Relaxed structures: P-62m Pt2Ge(10-11) on Fm-3m NiSi2(111)

3 cells of Pt2Ge(10-11) on 11 of NiSi2(111), with [1-210] along [1-21]; the film is strained by +2.3% and −1.9% in the plane and +0.2% along its normal. The learned potential PET-MAD placed the film on the substrate, for up to three pairs of terminations. DFT then relaxed up to 6 Å on each side of the interface, with the rest of the substrate held and the rest of the film rigid, and the same atoms of each slab alone.

The interface (36 Ge, 44 Ni, 72 Pt and 88 Si atoms), relaxed in r2SCAN+rVV10:
240
Lattice="0 6.5824 0 -20.9021 -3.2912 0 0 0 38.4" pbc="T T F"
Si -17.105 -1.093 7.384
Si -13.304 -1.093 7.384
Si -9.504 -1.093 7.384
Si -19.005 2.198 7.384
Si -15.205 2.198 7.384
Si -11.404 2.198 7.384
Si -7.604 2.198 7.384
Si -3.803 2.198 7.384
Si -0.003 2.198 7.384
Si -5.704 5.489 7.384
Si -1.903 5.489 7.384
Ni -19.006 0.004 8.144
Ni -15.205 0.004 8.144
Ni -11.405 0.004 8.144
Ni -7.604 0.004 8.144
Ni -3.804 0.004 8.144
Ni -0.004 0.004 8.144
Ni -17.105 3.296 8.144
Ni -13.305 3.296 8.144
Ni -9.505 3.296 8.144
Ni -5.704 3.296 8.144
Ni -1.904 3.296 8.144
Si -19.005 -2.189 8.864
Si -15.205 -2.189 8.864
Si -17.105 1.102 8.864
Si -13.305 1.102 8.864
Si -9.504 1.102 8.864
Si -5.704 1.102 8.864
Si -1.903 1.102 8.864
Si -11.404 4.393 8.864
Si -7.604 4.393 8.864
Si -3.804 4.393 8.864
Si -0.003 4.393 8.864
Si -19.004 0.001 10.432
Si -15.204 0.001 10.432
Si -11.404 0.001 10.432
Si -7.603 0.001 10.432
Si -3.803 0.001 10.432
Si -0.003 0.001 10.432
Si -17.104 3.292 10.432
Si -13.304 3.292 10.432
Si -9.503 3.292 10.432
Si -5.703 3.292 10.432
Si -1.903 3.292 10.432
Ni -19.005 -2.193 11.228
Ni -15.204 -2.193 11.228
Ni -17.104 1.099 11.228
Ni -13.304 1.099 11.228
Ni -9.504 1.099 11.228
Ni -5.703 1.099 11.228
Ni -1.903 1.099 11.228
Ni -11.404 4.39 11.228
Ni -7.603 4.39 11.228
Ni -3.803 4.39 11.228
Ni -0.003 4.39 11.228
Si -17.104 -1.096 11.978
Si -13.303 -1.096 11.978
Si -9.503 -1.096 11.978
Si -19.004 2.196 11.978
Si -15.204 2.196 11.978
Si -11.403 2.196 11.978
Si -7.603 2.196 11.978
Si -3.802 2.196 11.978
Si -0.002 2.196 11.978
Si -5.703 5.487 11.978
Si -1.902 5.487 11.978
Si -19.006 -2.183 13.547
Si -15.197 -2.18 13.543
Si -17.083 1.106 13.548
Si -9.498 1.103 13.548
Si -1.91 1.088 13.546
Si -7.609 4.389 13.547
Si -0.007 4.399 13.546
Si -13.303 1.111 13.554
Si -5.705 1.084 13.55
Si -11.411 4.396 13.552
Si -3.807 4.385 13.55
Ni -17.093 -1.098 14.293
Ni -13.309 -1.078 14.305
Ni -9.511 -1.089 14.29
Ni -18.985 2.206 14.267
Ni -15.194 2.226 14.308
Ni -11.399 2.196 14.292
Ni -7.588 2.198 14.3
Ni -3.806 2.188 14.272
Ni -0.033 2.208 14.293
Ni -5.71 5.474 14.331
Ni -1.912 5.483 14.33
Si -19.005 0.007 15.046
Si -20.889 -3.29 15.077
Si -15.205 0.034 15.116
Si -11.404 0.004 15.123
Si -7.624 -0.002 15.114
Si -3.809 -0.004 15.142
Si -17.089 3.302 15.146
Si -13.287 3.321 15.128
Si -9.5 3.3 15.104
Si -5.696 3.275 15.152
Si -1.925 3.292 15.158
Si -18.94 2.178 16.614
Si -3.787 2.156 16.587
Si -0.037 2.176 16.647
Si -17.111 -1.104 16.661
Si -13.323 -1.064 16.698
Si -9.547 -1.109 16.669
Si -15.182 2.247 16.698
Si -11.383 2.212 16.651
Si -7.606 2.166 16.66
Si -5.704 5.448 16.701
Si -1.893 5.45 16.722
Ni -19.033 -0.026 17.244
Ni -15.279 0.068 17.334
Ni -20.815 3.242 17.289
Ni -11.423 -0.03 17.373
Ni -7.672 -0.045 17.366
Ni -3.77 -0.026 17.383
Ni -5.653 3.2 17.431
Ni -17.097 3.31 17.419
Ni -13.274 3.34 17.372
Ni -9.485 3.282 17.367
Ni -1.925 3.269 17.439
Si -7.601 4.333 18.144
Si -15.177 -2.113 18.204
Si -1.728 1.002 18.242
Si -20.858 1.062 18.209
Si -9.584 1.141 18.322
Si -18.991 -2.153 18.366
Si -5.894 1.012 18.355
Si -17.188 1.085 18.354
Si -13.136 1.227 18.353
Si -11.239 4.406 18.46
Si -3.886 4.5 18.516
Pt -3.685 2.2 19.112
Pt -18.806 -0.11 19.726
Pt -14.597 0.076 19.734
Pt -20.823 -2.873 19.804
Pt -4.637 -0.363 19.915
Pt -11.315 0.409 19.916
Pt -7.822 0.714 19.902
Pt -17.9 2.889 19.92
Pt -12.572 3.029 19.926
Pt -6.11 3.844 19.981
Pt -1.199 4.25 20.217
Pt -15.265 4.171 20.524
Ge -1.562 1.943 20.843
Pt -10.397 4.558 20.813
Ge -15.652 1.853 20.923
Ge -8.011 5.032 20.918
Ge -13.014 -1.366 21.154
Ge -19.977 1.708 21.176
Ge -5.956 1.69 21.21
Ge -17.342 -1.406 21.47
Ge -10.694 2.2 21.563
Ge -3.299 5.264 21.776
Pt -3.657 1.23 21.9
Pt -8.326 2.689 21.915
Pt -17.688 0.983 21.979
Pt -1.075 -0.109 22.31
Pt -19.088 -2.813 22.438
Pt -14.997 -0.089 22.427
Pt -12.058 0.44 22.627
Pt -5.175 3.793 22.59
Pt -9.126 -0.212 22.67
Pt -2.159 3.344 22.918
Pt -16.182 3.232 23.03
Pt -13.469 4.285 23.446
Pt -20.449 1.032 23.513
Pt -6.607 1.076 23.5
Ge -20.673 -1.381 23.676
Ge -13.779 1.899 23.731
Ge -6.726 5.257 23.774
Pt -11.147 2.779 24.041
Ge -11.099 -1.341 24.085
Pt -4.236 -0.505 24.113
Pt -18.187 -0.637 24.155
Ge -18.135 1.963 24.218
Ge -4.19 2.019 24.193
Ge -8.62 1.941 24.524
Ge -15.452 -1.399 24.649
Pt -8.785 4.335 24.732
Ge -1.485 5.251 24.732
Pt -1.828 1.071 24.791
Pt -15.799 0.995 24.876
Pt -13.072 -0.036 25.272
Pt -20.04 3.255 25.272
Pt -6.105 3.255 25.272
Pt -10.192 0.497 25.651
Pt -17.159 3.788 25.651
Pt -3.224 3.788 25.651
Pt -7.339 -0.04 26.022
Pt -14.306 3.251 26.022
Pt -0.372 3.251 26.022
Ge -18.915 -1.353 26.578
Pt -18.657 1.048 26.559
Pt -4.722 1.048 26.559
Ge -11.947 1.938 26.578
Pt -11.689 4.34 26.559
Ge -4.98 5.229 26.578
Ge -9.286 -1.39 27.157
Ge -16.254 1.901 27.157
Ge -2.319 1.901 27.157
Pt -16.375 -0.576 27.265
Pt -9.407 2.715 27.265
Pt -2.44 6.007 27.265
Ge -13.737 -1.272 27.579
Ge -20.704 2.019 27.579
Ge -6.769 2.019 27.579
Pt -20.817 -2.114 27.894
Pt -13.85 1.177 27.894
Pt -6.883 4.468 27.894
Pt -11.151 0.058 28.215
Pt -18.119 3.349 28.215
Pt -4.184 3.349 28.215
Pt -8.347 0.385 28.665
Pt -15.315 3.676 28.665
Pt -1.38 3.676 28.665
Pt -19.653 0.44 29.369
Pt -5.718 0.44 29.369
Pt -12.686 3.732 29.369
Pt -16.882 1.024 29.538
Pt -2.947 1.024 29.538
Pt -9.915 4.315 29.538
Ge -16.954 -1.329 29.763
Ge -9.987 1.962 29.763
Ge -3.02 5.253 29.763
Pt -14.463 -0.484 30.05
Pt -7.495 2.807 30.05
Pt -0.528 6.098 30.05
Pt -19.195 -2.073 30.458
Pt -12.227 1.218 30.458
Ge -14.555 2.036 30.487
Ge -0.621 2.036 30.487
Pt -5.26 4.509 30.458
Ge -7.588 5.328 30.487
Ge -11.93 -1.151 30.842
Ge -18.898 2.14 30.842
Ge -4.963 2.14 30.842
Pt -9.695 -0.078 31.06
Pt -16.662 3.214 31.06
Pt -2.727 3.214 31.06

The strained slab of P-62m Pt2Ge(10-11) alone (36 Ge and 72 Pt atoms), relaxed in r2SCAN+rVV10:
108
Lattice="0 6.5824 0 -20.9021 -3.2912 0 0 0 24" pbc="T T F"
Pt -20.802 -2.751 6.45
Pt -13.835 0.54 6.45
Pt -6.867 3.831 6.45
Ge -12.707 -1.58 6.565
Ge -19.675 1.711 6.565
Ge -5.74 1.711 6.565
Pt -10.981 0.247 6.676
Pt -17.949 3.538 6.676
Pt -4.014 3.538 6.676
Ge -8.711 -1.214 7.005
Ge -15.679 2.077 7.005
Ge -1.744 2.077 7.005
Pt -19.552 -0.605 7.122
Pt -5.618 -0.605 7.122
Pt -12.585 2.687 7.122
Pt -15.018 -2.19 7.287
Pt -8.051 1.101 7.287
Pt -1.083 4.392 7.287
Ge -17.215 -1.19 8.149
Pt -17.741 1.21 8.149
Pt -3.806 1.21 8.149
Ge -10.248 2.101 8.149
Pt -10.774 4.501 8.149
Ge -3.281 5.392 8.149
Pt -15.074 0.178 8.791
Pt -1.139 0.178 8.791
Pt -8.106 3.469 8.791
Pt -19.231 -2.617 9.09
Pt -12.264 0.674 9.09
Pt -5.296 3.965 9.09
Pt -9.219 -0.105 9.437
Pt -16.187 3.186 9.437
Pt -2.252 3.187 9.437
Pt -13.493 -2.068 9.671
Pt -20.461 1.224 9.671
Pt -6.526 1.224 9.671
Ge -20.805 -1.14 10.165
Ge -13.838 2.151 10.165
Ge -6.87 5.443 10.165
Ge -11.22 -1.179 10.548
Pt -18.131 -0.383 10.513
Pt -4.197 -0.383 10.513
Ge -18.188 2.112 10.549
Ge -4.253 2.112 10.548
Pt -11.164 2.908 10.513
Ge -15.432 -1.281 10.964
Ge -8.465 2.011 10.964
Ge -1.498 5.302 10.964
Pt -15.786 1.094 11.322
Pt -1.851 1.094 11.322
Pt -8.819 4.385 11.322
Pt -13.057 0.127 11.686
Pt -20.025 3.418 11.686
Pt -6.09 3.418 11.686
Pt -17.145 -2.631 12.065
Pt -10.177 0.66 12.065
Pt -3.21 3.951 12.065
Pt -7.324 0.123 12.436
Pt -14.292 3.414 12.436
Pt -0.357 3.414 12.436
Ge -18.9 -1.19 12.992
Pt -18.642 1.211 12.973
Pt -4.707 1.211 12.973
Ge -11.933 2.101 12.992
Pt -11.675 4.502 12.973
Ge -4.965 5.392 12.992
Ge -9.272 -1.227 13.572
Ge -16.239 2.064 13.572
Ge -2.304 2.064 13.572
Pt -16.36 -0.413 13.679
Pt -9.393 2.878 13.679
Pt -2.425 6.17 13.679
Ge -13.722 -1.109 13.993
Ge -20.689 2.183 13.993
Ge -6.755 2.182 13.993
Pt -20.803 -1.951 14.308
Pt -13.835 1.34 14.308
Pt -6.868 4.631 14.308
Pt -11.137 0.221 14.629
Pt -18.104 3.512 14.629
Pt -4.169 3.512 14.629
Pt -8.333 0.548 15.079
Pt -15.3 3.839 15.079
Pt -1.365 3.839 15.079
Pt -19.638 0.603 15.783
Pt -5.704 0.603 15.783
Pt -12.671 3.895 15.783
Pt -16.867 1.187 15.952
Pt -2.932 1.187 15.952
Pt -9.9 4.478 15.952
Ge -16.94 -1.166 16.177
Ge -9.972 2.125 16.177
Ge -3.005 5.416 16.177
Pt -14.448 -0.321 16.464
Pt -7.48 2.97 16.464
Pt -0.513 6.261 16.464
Pt -19.18 -1.91 16.872
Ge -7.573 -1.092 16.901
Pt -12.213 1.381 16.872
Ge -14.541 2.199 16.901
Ge -0.606 2.199 16.901
Pt -5.245 4.672 16.872
Ge -11.916 -0.988 17.256
Ge -18.883 2.303 17.256
Ge -4.948 2.303 17.256
Pt -9.68 0.085 17.474
Pt -16.647 3.377 17.474
Pt -2.712 3.377 17.474

The interface (36 Ge, 44 Ni, 72 Pt and 88 Si atoms), relaxed in r2SCAN+rVV10:
240
Lattice="0 6.5824 0 -20.9021 -3.2912 0 0 0 38.4" pbc="T T F"
Si -17.105 -1.093 7.503
Si -13.304 -1.093 7.503
Si -9.504 -1.093 7.503
Si -19.005 2.198 7.503
Si -15.205 2.198 7.503
Si -11.404 2.198 7.503
Si -7.604 2.198 7.503
Si -3.803 2.198 7.503
Si -0.003 2.198 7.503
Si -5.704 5.489 7.503
Si -1.903 5.489 7.503
Ni -19.006 0.004 8.263
Ni -15.205 0.004 8.263
Ni -11.405 0.004 8.263
Ni -7.604 0.004 8.263
Ni -3.804 0.004 8.263
Ni -0.004 0.004 8.263
Ni -17.105 3.296 8.263
Ni -13.305 3.296 8.263
Ni -9.505 3.296 8.263
Ni -5.704 3.296 8.263
Ni -1.904 3.296 8.263
Si -19.005 -2.189 8.983
Si -15.205 -2.189 8.983
Si -17.105 1.102 8.983
Si -13.305 1.102 8.983
Si -9.504 1.102 8.983
Si -5.704 1.102 8.983
Si -1.903 1.102 8.983
Si -11.404 4.393 8.983
Si -7.604 4.393 8.983
Si -3.804 4.393 8.983
Si -0.003 4.393 8.983
Si -19.004 0.001 10.551
Si -15.204 0.001 10.551
Si -11.404 0.001 10.551
Si -7.603 0.001 10.551
Si -3.803 0.001 10.551
Si -0.003 0.001 10.551
Si -17.104 3.292 10.551
Si -13.304 3.292 10.551
Si -9.503 3.292 10.551
Si -5.703 3.292 10.551
Si -1.903 3.292 10.551
Ni -19.005 -2.193 11.348
Ni -15.204 -2.193 11.348
Ni -17.104 1.099 11.348
Ni -13.304 1.099 11.348
Ni -9.504 1.099 11.348
Ni -5.703 1.099 11.348
Ni -1.903 1.099 11.348
Ni -11.404 4.39 11.348
Ni -7.603 4.39 11.348
Ni -3.803 4.39 11.348
Ni -0.003 4.39 11.348
Si -17.104 -1.096 12.097
Si -13.303 -1.096 12.097
Si -9.503 -1.096 12.097
Si -19.004 2.196 12.097
Si -15.204 2.196 12.097
Si -11.403 2.196 12.097
Si -7.603 2.196 12.097
Si -3.802 2.196 12.097
Si -0.002 2.196 12.097
Si -5.703 5.487 12.097
Si -1.902 5.487 12.097
Si -19.014 -2.189 13.666
Si -15.191 -2.197 13.683
Si -20.893 1.089 13.665
Si -17.092 1.102 13.698
Si -13.31 1.088 13.675
Si -9.519 1.077 13.66
Si -5.684 1.082 13.651
Si -1.898 1.088 13.665
Si -11.418 4.361 13.669
Si -7.598 4.374 13.653
Si -3.789 4.368 13.662
Ni -17.113 -1.117 14.415
Ni -13.279 -1.104 14.448
Ni -9.518 -1.12 14.385
Ni -19.008 2.21 14.423
Ni -11.428 2.16 14.446
Ni -7.585 2.17 14.364
Ni -3.792 2.183 14.437
Ni -0.024 2.194 14.43
Ni -5.685 5.47 14.386
Ni -1.887 5.471 14.381
Ni -15.181 2.208 14.473
Si -9.495 3.251 15.14
Si -19.02 0.001 15.187
Si -15.198 -0.013 15.202
Si -7.61 -0.024 15.15
Si -3.786 -0.023 15.204
Si -5.711 3.269 15.169
Si -11.382 -0.02 15.29
Si -0.01 0.011 15.255
Si -17.097 3.284 15.259
Si -13.282 3.308 15.333
Si -1.902 3.289 15.275
Si -9.482 -1.147 16.726
Si -7.604 2.091 16.711
Si -5.707 5.426 16.725
Si -1.881 5.464 16.684
Si -17.072 -1.107 16.795
Si -13.246 -1.068 16.843
Si -18.985 2.203 16.787
Si -11.394 2.151 16.842
Si -3.804 2.162 16.806
Si -0.056 2.181 16.854
Si -15.171 2.253 16.891
Ni -9.454 3.204 17.316
Ni -7.609 -0.097 17.385
Ni -3.835 -0.05 17.441
Ni -18.986 0.008 17.407
Ni -15.183 0.023 17.41
Ni -5.745 3.211 17.395
Ni -20.88 3.247 17.505
Ni -11.282 -0.019 17.6
Ni -17.085 3.299 17.559
Ni -1.944 3.267 17.571
Ni -13.235 3.387 17.649
Si -5.758 0.995 18.145
Si -19.006 -2.134 18.199
Si -13.304 1.118 18.244
Si -20.852 1.044 18.327
Si -17.14 1.05 18.35
Si -7.588 4.334 18.279
Si -4.01 4.354 18.349
Si -11.139 4.307 18.382
Si -15.233 -2.2 18.538
Si -9.244 0.919 18.642
Si -2.542 1.379 18.888
Pt -1.993 5.616 19.092
Pt -9.228 3.162 19.799
Pt -15.86 -0.238 19.901
Pt -5.899 3.904 19.96
Pt -20.108 -2.769 20.149
Pt -10.485 -0.832 20.203
Pt -17.436 2.404 20.302
Ge -12.861 4.557 20.287
Pt -13.003 0.454 20.413
Ge -19.732 1.383 20.519
Ge -5.807 1.42 20.494
Ge -17.737 -1.678 20.764
Pt -3.482 2.363 20.805
Ge -10.839 1.633 20.911
Ge -3.699 4.868 20.912
Pt -8.261 0.715 20.983
Pt -15.174 3.893 20.988
Pt -1.251 4.072 21.329
Ge -1.019 1.604 21.448
Ge -7.99 4.887 21.38
Ge -14.955 1.538 21.528
Pt -5.712 -0.558 21.901
Pt -19.666 -0.566 21.956
Pt -12.696 2.849 22.021
Pt -2.824 0.089 22.327
Pt -16.935 0.227 22.373
Pt -7.022 2.779 22.444
Pt -9.92 3.571 22.392
Pt -14.01 -0.643 22.707
Pt -20.832 2.825 22.653
Pt -18.185 -2.702 23.064
Pt -11.311 0.582 23.129
Pt -4.429 3.846 23.184
Ge -11.635 -1.759 23.518
Ge -18.556 1.549 23.544
Ge -4.482 1.468 23.492
Pt -8.812 -0.836 23.694
Ge -8.916 1.61 23.694
Pt -15.829 2.381 23.744
Ge -15.937 -1.729 23.76
Pt -1.963 2.357 23.752
Ge -1.931 4.838 23.763
Ge -20.159 -1.807 24.384
Ge -13.228 1.486 24.404
Ge -6.301 4.859 24.428
Pt -20.554 0.592 24.538
Pt -6.569 0.694 24.463
Pt -13.585 3.867 24.601
Pt -17.827 -0.477 25.001
Pt -3.895 -0.529 24.995
Pt -10.822 2.822 24.991
Pt -14.943 0.077 25.356
Pt -1.008 0.077 25.356
Pt -7.976 3.368 25.356
Pt -12.09 -0.46 25.728
Pt -19.057 2.832 25.728
Pt -5.123 2.832 25.728
Pt -9.34 0.593 26.108
Pt -16.308 3.884 26.108
Pt -2.373 3.884 26.108
Ge -16.75 1.462 26.35
Ge -2.816 1.462 26.35
Ge -9.783 4.753 26.35
Ge -13.946 -1.744 26.928
Pt -7.035 -0.98 26.939
Ge -6.978 1.547 26.928
Pt -14.002 2.311 26.939
Pt -0.068 2.311 26.939
Ge -0.011 4.839 26.928
Ge -18.31 -1.706 27.218
Ge -11.343 1.585 27.218
Ge -4.375 4.876 27.218
Pt -18.647 0.647 27.765
Pt -4.712 0.647 27.765
Pt -11.68 3.938 27.765
Pt -15.982 -0.679 28.022
Pt -9.015 2.612 28.022
Pt -2.048 5.904 28.022
Pt -12.861 0.072 28.362
Pt -19.829 3.363 28.362
Pt -5.894 3.363 28.362
Pt -10.006 -0.471 28.546
Pt -16.974 2.82 28.546
Pt -3.039 2.82 28.546
Pt -7.462 0.633 29.306
Ge -14.884 1.485 29.26
Ge -0.949 1.485 29.26
Pt -14.429 3.924 29.306
Pt -0.494 3.924 29.306
Ge -7.916 4.776 29.26
Pt -17.131 0.58 30.182
Pt -3.197 0.58 30.182
Pt -10.164 3.871 30.182
Pt -19.546 -1.152 30.267
Pt -12.578 2.139 30.267
Pt -5.611 5.43 30.267
Ge -16.469 -1.739 30.446
Ge -9.502 1.552 30.446
Ge -2.535 4.844 30.446
Pt -14.216 -0.355 30.757
Pt -11.303 -0.068 30.834
Pt -7.249 2.936 30.757
Pt -18.27 3.223 30.834
Pt -4.335 3.223 30.834
Pt -0.282 6.227 30.757
Ge -19.472 1.131 30.923
Ge -5.538 1.131 30.923
Ge -12.505 4.422 30.923

The strained slab of P-62m Pt2Ge(10-11) alone (36 Ge and 72 Pt atoms), relaxed in r2SCAN+rVV10:
108
Lattice="0 6.5824 0 -20.9021 -3.2912 0 0 0 25.6" pbc="T T F"
Pt -8.72 2.698 7.324
Pt -1.664 5.666 7.313
Pt -15.823 -0.551 7.356
Ge -13.527 -1.585 7.546
Ge -6.409 1.617 7.623
Ge -20.244 1.433 7.722
Ge -1.652 1.441 7.731
Pt -20.221 -2.688 7.774
Pt -13.15 0.765 7.924
Pt -6.202 4.014 7.886
Ge -17.853 -1.852 8.003
Ge -10.811 1.563 7.97
Ge -3.866 4.828 7.987
Pt -3.93 2.337 8.22
Pt -10.883 -0.978 8.32
Pt -17.91 2.246 8.34
Ge -15.379 1.518 8.538
Ge -8.408 4.786 8.521
Pt -8.438 0.532 8.847
Pt -12.615 3.283 8.927
Pt -1.359 3.514 8.874
Pt -15.49 3.848 8.856
Pt -5.625 -0.148 9.082
Pt -19.583 -0.432 9.226
Pt -2.813 0.061 9.622
Pt -9.948 3.269 9.794
Pt -16.904 0.006 9.857
Pt -13.91 -0.686 10.134
Pt -6.97 2.634 10.144
Pt -0.025 5.782 10.083
Pt -11.341 0.697 10.478
Pt -4.389 3.953 10.453
Pt -18.278 -2.668 10.63
Ge -11.548 -1.754 10.802
Ge -4.525 1.484 10.755
Ge -18.547 1.483 10.889
Pt -15.553 2.138 11.047
Pt -8.633 -1.154 11.054
Ge -2.001 4.712 11.139
Ge -20.544 -1.891 11.19
Ge -15.88 -1.894 11.213
Ge -8.909 1.381 11.197
Pt -2.037 2.185 11.219
Ge -13.2 1.427 11.82
Ge -6.235 4.709 11.801
Pt -6.496 0.513 11.937
Pt -20.489 0.402 11.975
Pt -13.49 3.813 11.958
Pt -3.838 -0.559 12.363
Pt -10.828 2.747 12.421
Pt -17.805 -0.534 12.466
Pt -14.879 -0.048 12.743
Pt -0.944 -0.048 12.743
Pt -7.911 3.243 12.743
Pt -12.026 -0.585 13.115
Pt -18.993 2.707 13.115
Pt -5.058 2.707 13.115
Pt -9.276 0.468 13.495
Pt -16.244 3.759 13.495
Pt -2.309 3.759 13.495
Ge -16.686 1.337 13.737
Ge -2.752 1.337 13.737
Ge -9.719 4.628 13.737
Ge -13.881 -1.869 14.315
Ge -20.849 1.422 14.315
Ge -6.914 1.422 14.315
Pt -13.938 2.186 14.327
Pt -0.004 2.186 14.327
Pt -6.971 5.478 14.327
Ge -18.246 -1.832 14.606
Ge -11.279 1.46 14.606
Ge -4.311 4.751 14.606
Pt -18.583 0.522 15.153
Pt -4.648 0.522 15.153
Pt -11.615 3.813 15.153
Pt -15.918 -0.804 15.409
Pt -8.951 2.487 15.409
Pt -1.983 5.779 15.409
Pt -12.797 -0.053 15.749
Pt -19.764 3.238 15.749
Pt -5.83 3.238 15.749
Pt -9.942 -0.596 15.934
Pt -16.909 2.695 15.934
Pt -2.975 2.695 15.934
Ge -14.819 1.36 16.648
Ge -0.885 1.36 16.648
Ge -7.852 4.651 16.648
Pt -7.398 0.508 16.693
Pt -14.365 3.799 16.693
Pt -0.43 3.799 16.693
Pt -17.067 0.455 17.569
Pt -3.132 0.455 17.569
Pt -10.1 3.746 17.569
Pt -19.482 -1.277 17.654
Pt -12.514 2.014 17.654
Pt -5.547 5.305 17.654
Ge -16.405 -1.864 17.833
Ge -9.438 1.427 17.833
Ge -2.47 4.719 17.833
Pt -14.152 -0.48 18.144
Pt -7.185 2.811 18.144
Pt -0.217 6.102 18.144
Pt -11.239 -0.193 18.222
Pt -18.206 3.098 18.222
Pt -4.271 3.098 18.222
Ge -19.408 1.006 18.311
Ge -5.473 1.006 18.311
Ge -12.441 4.297 18.311
